Relaxed structures: P-3m1 ZrTe2(0001) on Fm-3m CaF2(111)

1 cell of ZrTe2(0001) on 1 of CaF2(111), with [1-210] along [10-1]; the film is strained by −3.8% and −3.8% in the plane and +3.1% along its normal. The learned potential PET-MAD placed the film on the substrate, for up to three pairs of terminations. DFT then relaxed up to 6 Å on each side of the interface, with the rest of the substrate held and the rest of the film rigid, and the same atoms of each slab alone.

The interface (6 Ca, 12 F, 4 Te and 2 Zr atoms), relaxed in r2SCAN+rVV10:
24
Lattice="3.8374 0 0 -1.9187 3.3233 0 0 0 44.8" pbc="T T F"
F 0.004 0.002 7.069
Ca 1.921 1.106 7.878
F 0.004 2.216 8.668
F 1.919 1.107 10.21
Ca -0.004 2.215 10.995
F 1.919 3.322 11.783
F 0 2.216 13.354
Ca 0 0 14.137
F 1.919 1.108 14.921
F 0 0 16.487
Ca 1.919 1.108 17.271
F 0 2.216 18.054
F 1.918 1.108 19.618
Ca -0.001 2.216 20.396
F 3.836 0 21.183
F -0.002 2.216 22.729
Ca 3.835 0 23.51
F 1.915 1.108 24.309
Te 3.814 0.004 27.101
Zr -0.033 2.224 28.945
Te 1.878 1.121 30.783
Te 3.767 0.027 34.001
Zr -0.062 2.236 35.844
Te 1.852 1.139 37.689

The strained slab of P-3m1 ZrTe2(0001) alone (4 Te and 2 Zr atoms), relaxed in r2SCAN+rVV10:
6
Lattice="3.8374 0 0 -1.9187 3.3233 0 0 0 24" pbc="T T F"
Te 3.786 0.005 6.677
Zr -0.052 2.213 8.525
Te 1.866 1.117 10.368
Te 3.784 0.012 13.635
Zr -0.045 2.222 15.477
Te 1.869 1.124 17.323
